Relaxed structures from a DFT study of Ti(CH3) adsorbed on Si-terminated C54-TiSi2(111)

They can include metastable forms and reference structures, such as a clean host or a free molecule. Learned potentials proposed many of the starting structures, and made any amorphous part.

A slab (CH3Si48Ti25), relaxed in rev-vdW-DF2 with the first 30 atoms held:
77
Lattice="11.8869 0 0 -3.2621 11.4608 0 0 0 22.5" pbc="T T F"
Si 0.07 2.651 6
Si 6.014 2.651 6
Si 2.945 6.471 6
Si 8.889 6.471 6
Si -0.123 10.292 6
Si 5.82 10.292 6
Si 3.042 1.896 6.934
Si 8.986 1.896 6.934
Si -0.026 5.716 6.934
Si 5.917 5.716 6.934
Si 2.849 9.536 6.934
Si 8.792 9.536 6.934
Ti 5.072 0.384 7.256
Ti 11.016 0.384 7.256
Ti 2.004 4.204 7.256
Ti 7.947 4.204 7.256
Ti -1.065 8.024 7.256
Ti 4.879 8.024 7.256
Ti -0.968 3.448 8.19
Ti 4.975 3.448 8.19
Ti 1.907 7.269 8.19
Ti 7.85 7.269 8.19
Ti -1.162 11.089 8.19
Ti 4.782 11.089 8.19
Si 1.062 1.936 8.512
Si 7.005 1.936 8.512
Si 3.937 5.757 8.512
Si 9.88 5.757 8.512
Si 0.868 9.577 8.512
Si 6.812 9.577 8.512
Si 4.03 1.211 9.441
Si 9.939 1.208 9.462
Si 0.934 5.038 9.46
Si 6.864 5.029 9.46
Si -2.152 8.834 9.455
Si 3.803 8.849 9.463
Si 2.914 3.446 9.738
Si 8.86 3.451 9.725
Si -0.146 7.276 9.735
Si 5.796 7.274 9.738
Si 2.741 11.089 9.743
Si 8.652 11.072 9.733
Si 5.88 2.678 10.524
Si 2.829 6.523 10.541
Si 8.759 6.517 10.549
Si -0.24 10.31 10.543
Si 5.702 10.335 10.54
Si -0.057 2.706 10.551
Ti 1.98 1.158 10.939
Ti 7.93 1.18 11.13
Ti 4.858 4.984 11.148
Ti 7.759 8.84 11.148
Ti -1.069 5.009 11.162
Ti 1.799 8.834 11.156
Ti 4.911 0.464 11.886
Ti 10.913 0.471 11.918
Ti 1.861 4.254 11.911
Ti 7.799 4.274 11.883
Ti -1.208 8.08 11.902
Ti 4.734 8.1 11.903
Si 9.733 2.74 12.261
Si 0.746 6.566 12.265
Si 6.678 6.579 12.262
Si 3.599 10.398 12.289
Si 3.75 2.73 12.4
Si -2.292 10.422 12.355
Si 6.138 2.625 12.868
Si 3.074 6.432 12.903
Si 9.008 6.454 12.916
Si 0.047 10.231 12.94
Si 5.945 10.285 12.897
Si 0.146 2.662 12.963
Ti 2.11 1.106 13.602
C 2.239 1.141 15.68
H 3.286 0.967 15.98
H 1.599 0.325 16.06
H 1.891 2.107 16.078

A slab (CH3Si48Ti25, net moment 0.7 μB), relaxed in rev-vdW-DF2 with the first 30 atoms held:
77
Lattice="11.8869 0 0 -3.2621 11.4608 0 0 0 22.5" pbc="T T F"
Si 0.07 2.651 6
Si 6.014 2.651 6
Si 2.945 6.471 6
Si 8.889 6.471 6
Si -0.123 10.292 6
Si 5.82 10.292 6
Si 3.042 1.896 6.934
Si 8.986 1.896 6.934
Si -0.026 5.716 6.934
Si 5.917 5.716 6.934
Si 2.849 9.536 6.934
Si 8.792 9.536 6.934
Ti 5.072 0.384 7.256
Ti 11.016 0.384 7.256
Ti 2.004 4.204 7.256
Ti 7.947 4.204 7.256
Ti -1.065 8.024 7.256
Ti 4.879 8.024 7.256
Ti -0.968 3.448 8.19
Ti 4.975 3.448 8.19
Ti 1.907 7.269 8.19
Ti 7.85 7.269 8.19
Ti -1.162 11.089 8.19
Ti 4.782 11.089 8.19
Si 1.062 1.936 8.512
Si 7.005 1.936 8.512
Si 3.937 5.757 8.512
Si 9.88 5.757 8.512
Si 0.868 9.577 8.512
Si 6.812 9.577 8.512
Si 4.026 1.215 9.458
Si 9.941 1.194 9.456
Si 0.931 5.032 9.456
Si 6.869 5.022 9.465
Si -2.144 8.836 9.454
Si 3.811 8.847 9.466
Si 2.919 3.454 9.745
Si 8.861 3.45 9.717
Si -0.144 7.279 9.72
Si 5.804 7.27 9.742
Si 2.744 11.085 9.747
Si 8.658 11.072 9.729
Si 5.883 2.67 10.526
Si 2.839 6.52 10.546
Si 8.758 6.521 10.545
Si 5.706 10.333 10.546
Si -0.1 2.737 10.561
Si -0.235 10.338 10.562
Ti 1.938 1.198 10.99
Ti 7.947 1.181 11.144
Ti -1.086 5.026 11.107
Ti 7.763 8.831 11.145
Ti 4.875 4.982 11.157
Ti 1.803 8.829 11.154
Ti 10.938 0.448 11.908
Ti 4.931 0.455 11.896
Ti 1.845 4.215 11.924
Ti 7.848 4.253 11.889
Ti -1.178 8.064 11.902
Ti 4.75 8.083 11.907
Si 0.769 6.539 12.229
Si 9.872 2.745 12.274
Si 6.707 6.558 12.258
Si -2.235 10.395 12.308
Si 3.619 10.38 12.294
Si 3.778 2.723 12.433
Si 6.175 2.617 12.865
Si 3.09 6.396 12.907
Si 9.043 6.435 12.912
Si 5.971 10.274 12.903
Si 0.134 10.131 12.961
Si 0.272 2.545 13.09
Ti 2.207 0.987 13.526
C 0.776 1.905 15.027
H 0.557 0.859 15.328
H 1.742 2.258 15.456
H 0.008 2.525 15.512
